Relaxed point defects in Sr4Bi6O19 (I23)

Each is one defect in a periodic cell, named by the atoms that it adds and removes. Nearby atoms may have rearranged, and its site needn't be the most stable one. Unless it was free, the lattice is the bulk crystal's, which may come from another functional.

One O vacancy (Bi12O37Sr8, charge +2), loosely relaxed in r2SCAN:
57
Lattice="0 0 -9.718 0 9.718 0 9.718 0 0" pbc="T T T"
O 6.949 3.127 -9.494
O 2.77 6.593 -9.486
O 4.861 4.862 -8.318
Bi 4.86 0.004 -8.109
O 4.555 2.104 -7.971
O 5.169 7.62 -7.972
Sr 1.836 1.839 -7.882
Sr 7.882 7.883 -7.885
O 1.748 4.552 -7.619
O 7.968 5.169 -7.621
O 3.125 9.489 -6.951
O 6.595 0.234 -6.949
O 9.484 2.773 -6.595
O 0.229 6.95 -6.597
Bi 0 4.861 -6.469
O 9.714 0.002 -6.251
Sr 6.259 3.46 -6.26
Sr 3.461 6.26 -6.263
O 2.102 1.749 -5.172
O 7.616 7.971 -5.167
Bi 3.256 0.001 -4.862
Bi 6.461 0.001 -4.861
O 4.859 1.406 -4.86
Bi 0.001 1.614 -4.862
O 1.403 4.86 -4.862
O 4.863 4.864 -4.86
O 8.315 4.863 -4.862
Bi 0.001 8.108 -4.862
O 4.859 8.314 -4.862
O 7.617 1.749 -4.551
O 2.102 7.97 -4.557
O 0.003 0.002 -3.472
Sr 3.46 3.462 -3.464
Sr 6.26 6.264 -3.457
Bi 0.001 4.861 -3.254
O 0.236 2.773 -3.128
O 9.488 6.95 -3.127
O 3.123 0.232 -2.774
O 6.592 9.488 -2.772
O 7.97 4.552 -2.105
O 1.751 5.169 -2.102
Sr 7.882 1.839 -1.841
O 5.163 2.104 -1.754
O 4.55 7.62 -1.751
Sr 1.836 7.883 -1.838
Bi 4.857 0.003 -1.615
O 4.858 4.861 -1.405
O 2.77 3.127 -0.229
O 6.949 6.593 -0.238
O 3.468 0.004 -0.002
O 6.249 0.002 -0.003
Bi 4.86 3.254 -0.003
O 0.001 3.467 -0.004
Bi 1.607 4.86 -0.002
Bi 8.112 4.86 -0.004
O 0 6.254 -0.004
Bi 4.859 6.469 -0.003

One Sr vacancy (Bi12O38Sr7, charge -2), loosely relaxed in r2SCAN:
57
Lattice="0 0 -9.718 0 9.718 0 9.718 0 0" pbc="T T T"
O 6.245 0.021 -9.666
O 0.056 6.243 -9.695
O 6.991 3.136 -9.561
O 2.787 6.554 -9.606
O 4.877 4.851 -8.332
Sr 8.333 8.398 -8.302
Bi 4.79 -0.001 -8.086
O 4.762 2.103 -7.962
O 5.018 7.599 -7.968
O 1.759 4.759 -7.617
O 7.964 5.062 -7.633
O 6.559 0.111 -6.933
O 3.151 9.351 -6.873
O 9.35 2.848 -6.57
O 0.159 6.987 -6.584
Bi 9.715 4.896 -6.488
Sr 6.305 3.455 -6.272
Sr 3.451 6.299 -6.263
O 9.571 9.678 -6.217
O 2.107 1.755 -4.962
Bi 0.003 1.633 -4.934
O 1.391 4.871 -4.869
O 4.856 4.851 -4.869
O 7.6 7.94 -4.936
O 4.854 1.39 -4.846
O 8.318 4.975 -4.849
Bi 9.704 8.108 -4.811
Bi 3.24 9.713 -4.826
Bi 6.483 9.713 -4.84
O 7.603 1.749 -4.696
O 2.092 7.962 -4.661
O 4.873 8.312 -4.746
O 0.031 0.053 -3.479
Sr 6.254 6.252 -3.464
Sr 3.463 3.447 -3.421
O 0.115 2.784 -3.164
Bi 0 4.878 -3.236
O 9.601 6.981 -3.06
O 3.139 0.161 -2.734
O 6.662 9.59 -2.738
O 7.944 4.778 -2.122
O 1.756 5.016 -2.12
O 5.064 2.087 -1.758
O 4.777 7.597 -1.779
Bi 4.912 9.7 -1.611
Sr 8.401 1.419 -1.392
O 4.975 4.869 -1.403
Sr 1.423 8.327 -1.323
O 2.849 3.148 -0.365
O 9.465 9.462 -0.26
O 9.682 3.498 -0.149
O 6.984 6.657 -0.131
Bi 4.899 3.23 -0.006
Bi 1.631 4.785 -0.002
Bi 8.116 4.908 -0.02
Bi 4.881 6.485 -0.006
O 3.506 9.572 -0.041

One Sr vacancy (Bi12O38Sr7, charge -1, atomic moments summing to 0.8 μB), loosely relaxed in r2SCAN:
57
Lattice="0 0 -9.718 0 9.718 0 9.718 0 0" pbc="T T T"
O 6.254 0.009 -9.661
O 0.062 6.252 -9.709
O 2.798 6.545 -9.577
O 6.998 3.149 -9.536
O 4.885 4.852 -8.327
Bi 4.784 0 -8.085
Sr 8.186 8.249 -8.146
O 4.751 2.099 -7.966
O 5.101 7.605 -7.97
O 1.753 4.74 -7.619
O 7.975 5.143 -7.641
O 6.551 0.139 -6.923
O 3.16 9.3 -6.863
O 9.294 2.858 -6.563
O 0.185 6.994 -6.572
Bi 9.717 4.897 -6.485
Sr 6.305 3.461 -6.268
Sr 3.453 6.301 -6.261
O 9.56 9.681 -6.224
O 2.102 1.751 -4.981
O 7.599 7.944 -5.003
Bi 0.002 1.635 -4.942
O 1.394 4.878 -4.868
O 4.859 4.857 -4.862
O 4.854 1.393 -4.838
O 8.321 4.995 -4.848
Bi 9.699 8.117 -4.805
Bi 3.24 9.716 -4.823
Bi 6.479 9.715 -4.83
O 4.873 8.316 -4.727
O 7.607 1.746 -4.623
O 2.083 7.974 -4.582
O 0.016 0.058 -3.471
Sr 6.257 6.254 -3.463
Sr 3.464 3.448 -3.418
O 0.139 2.794 -3.173
Bi 0.001 4.888 -3.239
O 9.565 6.992 -3.05
O 3.152 0.186 -2.726
O 6.672 9.553 -2.727
O 7.947 4.712 -2.123
O 1.752 5.09 -2.113
O 4.718 7.597 -1.774
O 5.143 2.08 -1.746
Bi 4.919 9.696 -1.601
Sr 8.251 1.575 -1.54
Sr 1.581 8.181 -1.47
O 4.993 4.87 -1.399
O 2.859 3.155 -0.414
O 9.445 9.44 -0.282
O 9.685 3.491 -0.161
O 6.996 6.667 -0.168
Bi 4.901 3.234 -0.002
Bi 1.633 4.779 0
Bi 8.126 4.915 -0.024
Bi 4.892 6.481 -0.002
O 3.5 9.56 -0.037

One Bi vacancy (Bi11O38Sr8, charge -5), loosely relaxed in r2SCAN:
57
Lattice="0 0 -9.718 0 9.718 0 9.718 0 0" pbc="T T T"
O 6.872 3.198 -9.616
Bi 4.81 6.473 -9.626
O 9.498 6.487 -9.568
O 2.907 6.813 -9.1
Sr 1.413 1.905 -8.646
Sr 8.299 8.307 -8.36
O 4.84 4.788 -8.277
Bi 4.891 0.006 -8.082
O 4.685 2.09 -7.992
O 5.292 7.688 -7.859
O 1.722 4.442 -7.62
O 7.966 4.887 -7.587
O 3.116 9.617 -6.956
O 6.655 0.312 -6.939
O 9.486 2.674 -6.606
O 0.162 6.943 -6.613
Bi 0.068 4.802 -6.542
Sr 3.305 6.099 -6.517
Sr 6.2 3.447 -6.308
O 9.654 9.697 -6.228
O 7.591 7.941 -5.092
Bi 3.247 -0.001 -4.863
Bi 6.501 0 -4.861
O 4.875 1.381 -4.878
Bi 9.711 1.63 -4.852
O 2.108 1.757 -4.923
O 1.429 4.857 -4.861
O 4.841 4.862 -4.861
O 8.419 4.862 -4.861
Bi 9.71 8.088 -4.871
O 2.107 7.959 -4.805
O 4.875 8.336 -4.845
O 7.592 1.777 -4.63
O 9.655 0.022 -3.494
Sr 6.208 6.268 -3.414
Sr 3.306 3.623 -3.21
Bi 0.069 4.919 -3.182
O 0.168 2.777 -3.111
O 9.483 7.046 -3.115
O 3.114 0.095 -2.769
O 6.654 9.408 -2.783
O 7.971 4.824 -2.133
O 1.726 5.283 -2.107
O 5.281 2.031 -1.866
O 4.687 7.626 -1.732
Bi 4.889 9.711 -1.642
Sr 8.299 1.41 -1.368
O 4.836 4.928 -1.446
Sr 1.41 7.81 -1.068
O 2.902 2.908 -0.617
O 9.5 3.225 -0.15
Bi 4.808 3.244 -0.096
O 6.873 6.514 -0.114
O 0.013 0.003 -0.003
O 6.304 0 -0.003
Bi 8.275 4.857 -0.001
O 3.537 9.716 -0.003

One Bi vacancy (Bi11O38Sr8, charge -3, atomic moments summing to 1.7 μB), loosely relaxed in r2SCAN:
57
Lattice="0 0 -9.718 0 9.718 0 9.718 0 0" pbc="T T T"
O 6.879 3.204 -9.599
Bi 4.822 6.456 -9.62
O 9.53 6.478 -9.571
O 2.874 6.774 -9.037
Sr 1.439 1.842 -8.655
O 4.833 4.79 -8.284
Sr 8.226 8.245 -8.312
Bi 4.853 0.013 -8.088
O 4.604 2.102 -8.028
O 5.265 7.683 -7.885
O 1.785 4.636 -7.644
O 7.986 4.907 -7.592
O 3.096 9.598 -6.96
O 6.614 0.296 -6.946
O 9.643 2.734 -6.641
O 0.127 6.978 -6.6
Bi 0.061 4.865 -6.525
Sr 3.416 6.217 -6.399
Sr 6.197 3.452 -6.336
O 9.65 9.7 -6.235
O 7.601 7.943 -5.023
Bi 6.489 0.002 -4.86
O 4.864 1.389 -4.858
Bi 0.001 1.629 -4.885
O 2.111 1.754 -4.938
O 1.458 4.856 -4.861
O 4.87 4.861 -4.859
O 8.424 4.862 -4.862
O 4.866 8.33 -4.865
Bi 3.242 9.717 -4.862
O 2.109 7.962 -4.796
Bi 9.717 8.093 -4.839
O 7.603 1.779 -4.692
O 9.652 0.022 -3.489
Sr 6.203 6.262 -3.384
Sr 3.411 3.502 -3.327
Bi 0.062 4.856 -3.201
O 0.137 2.744 -3.124
O 9.642 6.987 -3.082
O 3.088 0.111 -2.765
O 6.611 9.433 -2.774
O 7.992 4.803 -2.131
O 1.782 5.09 -2.073
O 5.24 2.038 -1.842
O 4.604 7.616 -1.697
Bi 4.847 9.705 -1.637
Sr 8.233 1.465 -1.418
O 4.828 4.928 -1.441
Sr 1.434 7.859 -1.061
O 2.86 2.958 -0.671
O 9.527 3.223 -0.144
Bi 4.813 3.26 -0.105
O 6.886 6.513 -0.138
O 3.464 0 -0.001
O 6.25 0.001 -0.005
Bi 8.283 4.853 -0.002
O 9.708 9.714 -0.005

One Bi vacancy (Bi11O38Sr8, charge -1), loosely relaxed in r2SCAN:
57
Lattice="0 0 -9.718 0 9.718 0 9.718 0 0" pbc="T T T"
O 9.532 6.534 -9.693
Bi 4.741 6.612 -9.705
O 0.021 0.091 -9.59
O 2.84 6.862 -9.169
O 4.943 4.912 -8.354
Sr 1.509 1.601 -8.299
Sr 8.322 8.342 -8.267
Bi 4.908 0.077 -8.141
O 4.588 2.195 -8.1
O 5.324 7.762 -7.969
O 8.07 4.924 -7.661
O 1.916 4.374 -7.447
O 3.166 9.608 -6.999
O 6.63 0.373 -6.943
O 9.461 2.655 -6.607
Bi 0.158 4.751 -6.579
O 0.224 6.872 -6.557
Sr 3.423 6.217 -6.547
Sr 6.352 3.486 -6.363
O 9.665 9.611 -6.218
O 2.066 1.694 -5.115
O 4.899 4.84 -4.959
O 8.43 4.82 -4.97
Bi 6.513 0.007 -4.861
O 4.848 1.387 -4.865
Bi 9.702 1.532 -4.868
O 7.645 7.93 -4.908
O 4.911 8.33 -4.876
Bi 3.248 9.681 -4.896
O 2.168 7.915 -4.829
Bi 0.053 8.009 -4.811
O 1.495 4.714 -4.675
O 7.619 1.759 -4.634
Sr 3.525 3.35 -3.663
Sr 6.072 6.305 -3.452
O 0.015 9.649 -3.443
Bi 9.654 4.757 -3.304
O 0.134 2.672 -3.085
O 0.137 6.845 -3.032
O 3.069 0.225 -2.82
O 6.583 9.616 -2.758
O 7.947 4.757 -2.166
O 4.936 2.188 -1.809
O 4.575 7.717 -1.805
Bi 4.808 0.072 -1.66
O 4.641 4.983 -1.475
Sr 8.34 1.368 -1.35
Sr 1.425 8.185 -1.03
O 2.391 3.07 -0.803
O 1.347 4.056 -0.802
O 6.798 6.621 -0.327
O 0.179 3.445 -0.179
O 6.261 0.168 -0.067
Bi 4.823 3.396 -0.104
O 3.466 0.11 -0.017
O 6.972 3.288 0.001
Bi 8.17 5.05 -0.047

One Bi vacancy (Bi11O38Sr8, charge -4, atomic moments summing to 0.9 μB), loosely relaxed in r2SCAN:
57
Lattice="0 0 -9.718 0 9.718 0 9.718 0 0" pbc="T T T"
O 6.866 3.193 -9.59
Bi 4.809 6.462 -9.626
O 9.516 6.466 -9.578
O 2.886 6.789 -9.073
Sr 1.401 1.831 -8.664
Sr 8.27 8.281 -8.359
O 4.84 4.791 -8.276
Bi 4.87 0.004 -8.083
O 4.633 2.088 -7.996
O 5.289 7.681 -7.878
O 1.765 4.566 -7.623
O 7.972 4.913 -7.589
O 3.11 9.56 -6.951
O 6.635 0.298 -6.943
O 9.58 2.716 -6.631
O 0.147 6.97 -6.608
Bi 0.057 4.849 -6.534
Sr 3.377 6.195 -6.446
Sr 6.188 3.455 -6.326
O 9.665 9.703 -6.229
O 7.598 7.947 -5.055
O 2.115 1.758 -4.952
Bi 6.49 0.003 -4.86
O 4.87 1.389 -4.876
Bi 0.002 1.638 -4.874
O 1.451 4.859 -4.872
O 4.854 4.864 -4.857
O 8.424 4.864 -4.86
Bi 9.714 8.091 -4.85
Bi 3.248 9.717 -4.861
O 2.108 7.96 -4.778
O 4.871 8.329 -4.846
O 7.602 1.778 -4.67
O 9.661 0.026 -3.496
Sr 6.201 6.262 -3.389
Sr 3.365 3.537 -3.271
Bi 0.066 4.885 -3.192
O 0.164 2.76 -3.121
O 9.554 7.015 -3.096
O 3.102 0.138 -2.77
O 6.632 9.428 -2.777
O 7.98 4.795 -2.136
O 1.771 5.188 -2.125
O 5.258 2.039 -1.849
O 4.635 7.627 -1.718
Bi 4.865 9.714 -1.639
Sr 8.281 1.422 -1.371
O 4.833 4.923 -1.439
Sr 1.407 7.854 -1.058
O 2.872 2.929 -0.627
Bi 4.796 3.249 -0.092
O 9.512 3.226 -0.139
O 6.876 6.511 -0.144
O 6.274 0 -0.004
Bi 8.271 4.846 -0.004
O 3.497 9.715 0
O 9.714 9.708 -0.006

One Bi vacancy (Bi11O38Sr8, charge -2, atomic moments summing to 0.9 μB), loosely relaxed in r2SCAN:
57
Lattice="0 0 -9.718 0 9.718 0 9.718 0 0" pbc="T T T"
O 9.702 0.101 -9.559
O 6.955 3.262 -9.632
O 2.808 6.817 -9.267
O 4.908 4.899 -8.364
Sr 8.312 8.301 -8.255
Bi 4.879 0.066 -8.151
Sr 1.453 1.596 -8.228
O 4.588 2.177 -8.092
O 5.225 7.744 -7.946
O 8.104 4.953 -7.641
O 1.881 4.371 -7.48
O 6.615 0.359 -6.977
O 3.126 9.633 -7.024
O 9.426 2.687 -6.587
Sr 3.416 6.158 -6.553
O 0.221 6.902 -6.58
Bi 0.182 4.774 -6.495
Sr 6.405 3.446 -6.443
O 9.666 9.656 -6.218
O 2.063 1.699 -5.127
O 4.955 4.817 -5.016
O 7.623 7.949 -4.994
Bi 6.493 0.015 -4.886
O 4.828 1.389 -4.895
O 2.166 7.918 -4.868
O 4.902 8.337 -4.878
Bi 3.237 9.681 -4.919
Bi 9.684 1.582 -4.839
O 8.538 4.874 -4.842
Bi 0.041 8.035 -4.829
O 7.575 1.778 -4.682
O 1.576 4.745 -4.74
Sr 3.554 3.35 -3.732
Sr 6.189 6.244 -3.51
O 9.677 9.679 -3.467
O 0.116 2.639 -3.066
Bi 0.1 4.811 -3.13
O 0.092 6.995 -3.038
O 3.057 0.184 -2.83
O 6.598 9.634 -2.779
O 7.911 4.765 -2.117
O 4.939 2.164 -1.835
O 4.644 7.683 -1.84
Bi 4.81 0.047 -1.69
O 4.703 4.967 -1.49
Sr 8.327 1.381 -1.348
Sr 1.367 8.22 -1.047
O 2.421 3.042 -0.777
O 1.375 4.034 -0.673
O 6.813 6.645 -0.195
O 6.238 0.133 -0.079
O 0.174 3.4 -0.106
Bi 4.813 3.369 -0.111
O 3.462 0.09 -0.047
Bi 8.176 5.044 -0.032
O 9.536 6.537 -0.004
Bi 4.735 6.592 -0.004

One interstitial O atom (Bi12O39Sr8, charge -2), loosely relaxed in r2SCAN:
59
Lattice="0 0 -9.718 0 9.718 0 9.718 0 0" pbc="T T T"
O 0.002 3.466 -9.651
Bi 8.082 4.836 -9.686
Bi 1.596 4.878 -9.684
O 9.677 6.25 -9.669
O 6.955 3.078 -9.611
O 2.723 6.637 -9.608
Sr 1.393 1.369 -8.324
O 4.835 4.858 -8.348
Sr 8.26 8.347 -8.329
Bi 4.833 0 -8.183
O 4.717 2.122 -7.988
O 4.972 7.595 -7.99
O 1.753 4.794 -7.584
O 7.92 4.936 -7.588
O 6.525 0.119 -7.071
O 3.145 9.604 -7.073
O 9.612 2.747 -6.6
O 0.051 6.98 -6.609
Bi 9.696 4.865 -6.458
Sr 6.216 3.382 -6.133
Sr 3.47 6.343 -6.132
O 1.108 0.085 -5.946
O 8.559 9.649 -5.947
Bi 3.093 0.058 -4.943
O 4.883 1.353 -4.918
O 4.777 8.374 -4.932
Bi 6.564 9.666 -4.94
Bi 0.014 1.58 -4.837
O 8.309 4.814 -4.842
O 1.367 4.904 -4.843
O 4.846 4.864 -4.815
Bi 9.65 8.141 -4.842
O 2.175 1.986 -4.726
O 7.492 7.738 -4.741
O 7.591 1.852 -4.513
O 2.07 7.863 -4.535
Sr 3.456 3.514 -3.368
Sr 6.243 6.207 -3.355
O 9.689 9.716 -3.359
Bi 9.7 4.858 -3.214
O 0.119 2.779 -3.056
O 9.541 6.936 -3.062
O 3.067 0.132 -2.793
O 6.581 9.557 -2.795
O 7.948 4.685 -2.06
O 1.734 5.021 -2.059
O 4.976 2.114 -1.764
O 4.693 7.592 -1.765
Bi 4.825 9.711 -1.726
Sr 8.264 1.372 -1.505
Sr 1.378 8.339 -1.489
O 4.838 4.854 -1.395
O 3.44 0.015 -0.089
O 2.738 3.124 -0.123
O 6.938 6.588 -0.14
O 6.218 9.694 -0.094
O 9.685 0.001 -0.001
Bi 4.85 3.23 0
Bi 4.827 6.483 -0.002

One interstitial O atom (Bi12O39Sr8, charge -1, atomic moments summing to 0.9 μB), loosely relaxed in r2SCAN:
59
Lattice="0 0 -9.718 0 9.718 0 9.718 0 0" pbc="T T T"
Bi 4.85 3.233 -9.69
O 9.712 3.462 -9.688
Bi 8.078 4.841 -9.698
Bi 1.592 4.873 -9.694
O 9.677 6.252 -9.691
Bi 4.822 6.483 -9.692
O 6.952 3.085 -9.599
O 2.72 6.629 -9.588
Sr 1.384 1.378 -8.394
Sr 8.283 8.333 -8.403
O 4.837 4.859 -8.312
Bi 4.84 0 -8.1
O 4.956 7.599 -7.951
O 4.732 2.119 -7.949
O 1.746 4.757 -7.598
O 7.921 4.959 -7.602
O 6.552 0.101 -6.971
O 3.129 9.616 -6.974
O 9.586 2.76 -6.617
O 0.083 6.958 -6.622
Bi 9.693 4.86 -6.473
O 0.971 0.2 -6.152
Sr 3.453 6.3 -6.154
O 8.708 9.519 -6.173
Sr 6.22 3.422 -6.149
Bi 3.155 0.049 -4.865
Bi 0.039 1.615 -4.867
O 8.302 4.829 -4.851
Bi 9.632 8.105 -4.872
O 4.779 8.349 -4.85
Bi 6.502 9.671 -4.861
O 4.882 1.371 -4.848
O 1.364 4.889 -4.85
O 4.837 4.865 -4.8
O 2.183 1.915 -4.735
O 7.489 7.814 -4.737
O 7.624 1.763 -4.608
O 2.046 7.946 -4.612
O 9.693 9.717 -3.468
Sr 3.463 3.504 -3.351
Sr 6.212 6.222 -3.345
Bi 9.693 4.859 -3.226
O 0.114 2.772 -3.09
O 9.55 6.945 -3.095
O 3.076 0.126 -2.735
O 6.58 9.585 -2.734
O 7.946 4.688 -2.076
O 1.724 5.028 -2.073
O 4.98 2.107 -1.728
O 4.676 7.61 -1.727
Bi 4.829 0 -1.634
Sr 8.28 1.404 -1.483
Sr 1.383 8.307 -1.481
O 4.832 4.857 -1.368
O 6.925 6.587 -0.157
O 9.694 -0.001 -0.079
O 2.746 3.126 -0.14
O 3.444 0.024 -0.002
O 6.224 9.693 -0.008

One interstitial Sr atom (Bi12O38Sr9, charge +2), loosely relaxed in r2SCAN:
59
Lattice="0 0 -9.718 0 9.718 0 9.718 0 0" pbc="T T T"
O 3.496 0.032 -9.679
Bi 4.865 3.204 -9.713
Bi 1.599 4.824 -9.704
O 9.678 6.223 -9.682
Bi 4.809 6.429 -9.701
O 6.294 9.696 -9.695
O 2.718 6.596 -9.594
O 9.536 0.186 -9.534
Sr 8.341 8.083 -8.424
Sr 1.638 1.295 -8.334
O 4.889 4.794 -8.31
Bi 4.889 9.619 -8.081
Sr 8.007 1.711 -8.009
O 5.105 2.03 -7.968
O 4.976 7.534 -7.947
O 7.963 4.609 -7.687
O 1.755 4.782 -7.62
O 6.672 9.613 -6.986
O 3.171 9.55 -6.915
O 0.102 2.732 -6.67
O 0.074 6.952 -6.645
Bi 9.71 4.853 -6.514
O 0.023 0.022 -6.295
Sr 3.359 6.345 -6.19
Sr 6.024 3.686 -6.032
O 7.687 1.751 -5.105
O 2.184 1.771 -4.981
Bi 6.512 0.005 -4.865
O 4.924 1.409 -4.891
Bi 0.098 1.636 -4.888
O 8.308 4.83 -4.923
O 1.371 4.902 -4.883
O 7.622 7.961 -4.931
Bi 9.707 8.116 -4.892
Bi 3.291 0.018 -4.81
O 4.883 8.342 -4.816
O 4.711 5.008 -4.713
O 2.076 8.022 -4.686
O 9.684 0.04 -3.494
Sr 3.371 3.532 -3.363
Sr 6.188 6.357 -3.373
Bi 9.698 4.909 -3.287
O 0.166 2.803 -3.169
O 9.6 6.999 -3.121
O 6.644 9.646 -2.767
O 3.121 0.121 -2.72
O 7.945 4.743 -2.183
O 1.695 5.031 -2.073
O 4.931 2.098 -1.758
O 4.689 7.644 -1.695
Bi 4.894 0.012 -1.604
Sr 8.424 1.379 -1.636
Sr 1.464 8.253 -1.463
O 4.809 4.834 -1.375
O 6.915 6.547 -0.165
O 6.985 3.047 -0.107
O 2.766 3.074 -0.069
Bi 8.083 4.829 -0.098
O 9.694 3.421 -0.022

One interstitial Bi atom (Bi13O38Sr8, charge +3), loosely relaxed in r2SCAN:
59
Lattice="0 0 -9.718 0 9.718 0 9.718 0 0" pbc="T T T"
O 3.475 0.046 -9.702
Bi 1.606 4.837 -9.691
O 9.7 6.245 -9.664
Bi 4.856 6.425 -9.688
O 6.267 9.71 -9.705
O 2.769 6.569 -9.529
O 9.134 0.585 -9.13
Sr 1.672 1.41 -8.266
O 4.934 4.786 -8.312
Sr 8.27 8.052 -8.309
Bi 4.854 9.621 -8.107
O 4.924 2.03 -7.965
Bi 7.945 1.778 -7.936
O 5.087 7.547 -7.945
O 7.963 4.782 -7.686
O 1.767 4.675 -7.608
O 6.683 0 -7.015
O 3.133 9.471 -6.941
O 0.006 2.701 -6.68
O 0.165 6.953 -6.629
Bi 0.001 4.859 -6.514
O 0.004 0.014 -6.267
Sr 3.35 6.358 -6.209
Sr 5.999 3.713 -6.009
O 2.172 1.77 -5.085
O 7.608 7.951 -5.043
Bi 3.301 0.03 -4.855
O 4.934 1.41 -4.933
Bi 0.098 1.612 -4.852
O 7.688 1.753 -4.942
O 8.308 4.788 -4.932
O 1.37 4.857 -4.878
Bi 9.692 8.105 -4.882
O 4.881 8.343 -4.861
Bi 6.512 9.717 -4.859
O 4.683 5.04 -4.685
O 2.076 8.024 -4.589
O 9.663 0.016 -3.475
Sr 3.363 3.517 -3.354
Sr 6.206 6.367 -3.362
Bi 9.685 4.862 -3.293
O 0.248 2.776 -3.129
O 9.531 6.949 -3.148
O 3.147 0.184 -2.769
O 6.629 9.552 -2.766
O 7.943 4.632 -2.169
O 1.693 5.133 -2.074
Sr 1.893 7.823 -1.893
O 5.036 2.108 -1.768
Sr 8.312 1.445 -1.663
O 4.586 7.64 -1.697
Bi 4.881 0.024 -1.613
O 4.857 4.838 -1.372
O 2.764 3.091 -0.169
O 6.942 6.586 -0.246
Bi 8.108 4.864 -0.095
O 7.015 3.037 -0.001
Bi 4.858 3.201 -0.003
O 9.702 3.448 -0.004

O in place of one Sr atom (Bi12O39Sr7, charge -2), loosely relaxed in r2SCAN:
58
Lattice="0 0 -9.718 0 9.718 0 9.718 0 0" pbc="T T T"
Bi 4.936 3.254 -9.696
Bi 1.666 4.804 -9.687
Bi 8.152 4.936 -9.709
Bi 4.916 6.506 -9.688
O 0.079 0.095 -9.61
O 6.253 0.064 -9.615
O 0.102 6.258 -9.646
O 2.824 6.577 -9.55
O 7.028 3.159 -9.512
O 4.909 4.869 -8.298
Sr 8.312 8.412 -8.238
Bi 4.795 0.029 -8.049
O 4.753 2.134 -7.933
O 5.099 7.629 -7.936
O 1.8 4.763 -7.583
O 7.992 5.126 -7.605
O 6.571 0.175 -6.898
O 3.186 9.311 -6.82
O 0.215 7.022 -6.553
O 9.366 2.885 -6.549
Bi 0.03 4.931 -6.469
Sr 6.323 3.498 -6.239
Sr 3.475 6.354 -6.225
O 9.603 9.712 -6.203
O 2.142 1.792 -4.957
O 7.623 7.98 -4.962
Bi 0.037 1.662 -4.922
Bi 3.256 0.026 -4.783
Bi 6.509 0.037 -4.807
O 4.873 1.426 -4.815
O 1.423 4.904 -4.845
O 4.889 4.9 -4.828
O 8.352 5 -4.827
Bi 0.008 8.154 -4.786
O 4.898 8.354 -4.691
O 7.635 1.79 -4.636
O 2.112 7.993 -4.579
O 0.067 0.102 -3.461
Sr 3.489 3.49 -3.376
Sr 6.301 6.3 -3.422
Bi 0.032 4.913 -3.21
O 0.175 2.82 -3.146
O 9.587 7.008 -3.05
O 3.163 0.206 -2.691
O 6.682 9.603 -2.711
O 7.978 4.763 -2.094
O 1.78 5.102 -2.086
O 5.134 2.108 -1.728
O 4.778 7.619 -1.745
Bi 4.94 0.001 -1.571
Sr 8.417 1.477 -1.404
O 5.021 4.894 -1.371
Sr 1.468 8.319 -1.296
O 8.935 8.944 -0.775
O 2.895 3.189 -0.404
O 9.714 3.519 -0.119
O 7.011 6.674 -0.121
O 3.522 9.58 -0.01

O in place of one Sr atom (Bi12O39Sr7, charge -4), loosely relaxed in r2SCAN:
58
Lattice="0 0 -9.718 0 9.718 0 9.718 0 0" pbc="T T T"
O 6.242 0.017 -9.67
Bi 1.629 4.771 -9.704
O 6.977 3.116 -9.5
O 2.772 6.564 -9.489
Sr 8.255 8.318 -8.453
O 4.864 4.843 -8.344
Bi 4.811 9.707 -8.053
O 5.137 7.583 -7.975
O 4.74 2.101 -7.931
O 7.898 5.208 -7.662
O 0.299 0.105 -7.588
O 1.757 4.703 -7.6
O 6.597 0.165 -6.923
O 3.201 9.218 -6.829
O 0.249 7.012 -6.649
O 9.157 2.963 -6.546
Bi 9.68 4.96 -6.52
O 9.461 0.055 -6.291
Sr 6.336 3.465 -6.294
Sr 3.446 6.34 -6.308
O 2.148 1.785 -5.014
O 7.597 7.946 -4.98
Bi 0.018 1.777 -4.882
O 1.362 4.849 -4.87
O 4.872 4.883 -4.881
Bi 6.518 0.026 -4.822
O 4.86 1.396 -4.836
O 8.338 5.104 -4.827
Bi 0.005 8.065 -4.787
Bi 3.242 9.708 -4.801
O 4.9 8.339 -4.681
O 7.581 1.82 -4.593
O 2.138 7.918 -4.584
O 9.7 0.091 -3.549
Sr 6.267 6.297 -3.451
Sr 3.488 3.463 -3.432
Bi 0.018 4.921 -3.194
O 0.205 2.83 -3.073
O 9.576 7.007 -2.987
O 3.1 0.222 -2.708
O 6.675 9.527 -2.717
O 7.922 4.702 -2.14
O 1.808 5.087 -2.097
O 5.113 2.082 -1.778
O 4.664 7.588 -1.802
Bi 4.9 9.692 -1.62
Sr 8.347 1.423 -1.429
O 4.931 4.841 -1.409
Sr 1.465 8.293 -1.312
O 2.827 3.111 -0.378
O 9.399 9.39 -0.442
O 6.951 6.641 -0.308
O 9.666 3.491 -0.125
Bi 4.877 3.197 -0.002
Bi 8.086 4.892 -0.037
O 0.039 6.225 -0.001
Bi 4.86 6.481 -0.021
O 3.517 9.579 -0.017
